Relaxed surfaces of MoCu2O4 (R-3)

Miller indices refer to the conventional cell with roughly a = 14.5 Å, c = 9.7 Å. A slab's termination, or an adsorbate's site, needn't be the most stable one. Unless it was free, the lattice is the bulk crystal's, which may come from another functional.

A (01-12) slab (24 Cu, 12 Mo and 48 O atoms), relaxed in r2SCAN+U with the first 38 atoms held:
84
Lattice="9.0699 0 0 0 14.6947 0 0 0 23.7766" pbc="T T F"
O 1.085 7.624 8.815
O 1.447 12.436 8.817
Cu 5.738 1.202 8.916
O 1.28 2.155 8.88
Cu 0.877 5.651 9.024
O 4.555 12.426 9.2
O 4.166 2.509 9.347
O 4.7 7.244 9.28
Mo 4.769 9.048 9.259
Mo 0.018 13.401 9.352
Cu 7.882 10.318 9.805
O 7.745 12.309 9.835
O 3.225 9.738 9.867
Cu 2.792 11.673 10.03
O 6.564 4.854 10.173
O 6.115 9.563 10.342
Cu 1.67 8.621 10.433
O 6.314 0.24 10.54
Cu 5.961 12.876 10.51
O 0.49 14.455 10.737
Cu 0.844 1.819 10.766
Cu 5.134 6.073 10.843
O 0.689 5.131 10.934
O 0.24 9.84 11.104
Cu 4.013 3.021 11.247
O 8.129 2.386 11.442
O 3.579 4.957 11.41
Cu 7.992 4.377 11.472
Mo 6.787 1.294 11.925
O 2.638 12.186 11.93
Mo 2.035 5.647 12.018
O 2.105 7.451 11.997
O 2.249 2.269 12.077
Cu 5.928 9.044 12.252
O 5.525 12.54 12.397
Cu 1.066 13.492 12.361
O 5.357 2.259 12.46
O 5.72 7.07 12.461
O 8.963 7.454 6.218
O 1.714 9.606 6.483
O 6.144 12.362 6.54
O 3.21 12.512 6.648
O 3.119 2.358 6.653
Cu 3.502 9.54 6.828
Cu 7.477 13.474 7.114
Cu 7.01 10.842 7.193
Mo 0.451 8.54 7.376
Cu 1.748 11.268 7.391
O 5.49 5.103 7.525
Mo 4.65 13.02 7.497
O 4.754 0.061 7.636
O 5.161 9.631 7.561
O 8.125 9.572 7.941
O 8.334 5.226 7.985
O 8.631 14.555 8.004
O 6.87 2.61 8.13
Mo 2.801 2.917 8.213
O 2.425 4.702 8.153
Cu 8.596 2.08 8.382
Mo 6.832 4.438 8.42
Cu 3.806 5.887 8.408
Cu 2.995 8.81 12.869
Mo 9.041 10.256 12.856
Cu 7.278 12.615 12.895
O 4.378 9.993 13.123
Mo 4.003 11.778 13.064
O 9.004 12.085 13.146
O 7.243 0.139 13.273
O 7.751 5.124 13.335
O 7.539 9.47 13.291
O 2.052 14.634 13.641
O 1.644 5.063 13.715
Mo 2.154 1.675 13.78
O 1.312 9.591 13.752
Cu 5.057 3.429 13.884
Mo 6.353 6.155 13.901
Cu 8.865 3.852 14.082
Cu 8.397 1.22 14.162
Cu 3.303 5.154 14.448
O 3.594 2.183 14.628
O 3.685 12.337 14.624
O 0.661 2.332 14.736
O 5.091 5.088 14.794
O 6.911 7.242 15.058
